Relaxed structures: Cu2CrS4

In Cu2CrS4, a fraction x of the Cu atoms was replaced by Co. Every composition used one cell of 7 atoms with 2 of these sites, and the atoms and the lattice relaxed.

Cu2CrS4 (P-42m), relaxed in BEEF-vdW (VASP):
{"group": "P-42m", "cell": {"a": 5.317, "c": 5.543}, "sites": [["Cr", "1a", 0, 0, 0], ["Cu", "2e", 0, 0.5, 0], ["S", "4n", 0.2267, 0.2267, 0.2345]]}

CoCuCrS4 (P222), spin-polarized, relaxed in r2SCAN+rVV10 (our DFT code) (doubtful):
{"group": "P222", "cell": {"a": 5.121, "b": 5.205, "c": 5.211}, "sites": [["Co", "1d", 0, 0, 0.5], ["Cr", "1a", 0, 0, 0], ["Cu", "1c", 0, 0.5, 0], ["S", "4u", 0.2454, 0.2289, 0.7591]]}

CoCuCrS4 (P222), spin-polarized, relaxed in BEEF-vdW (VASP):
{"group": "P222", "cell": {"a": 5.264, "b": 5.311, "c": 5.549}, "sites": [["Co", "1b", 0.5, 0, 0], ["Cr", "1a", 0, 0, 0], ["Cu", "1c", 0, 0.5, 0], ["S", "4u", 0.2411, 0.2243, 0.2282]]}

Co2CrS4 (P-42m), spin-polarized, relaxed in r2SCAN+rVV10 (our DFT code) (doubtful):
{"group": "P-42m", "cell": {"a": 5.154, "c": 5.11}, "sites": [["Co", "2e", 0, 0.5, 0], ["Cr", "1a", 0, 0, 0], ["S", "4n", 0.2406, 0.2406, 0.2429]]}
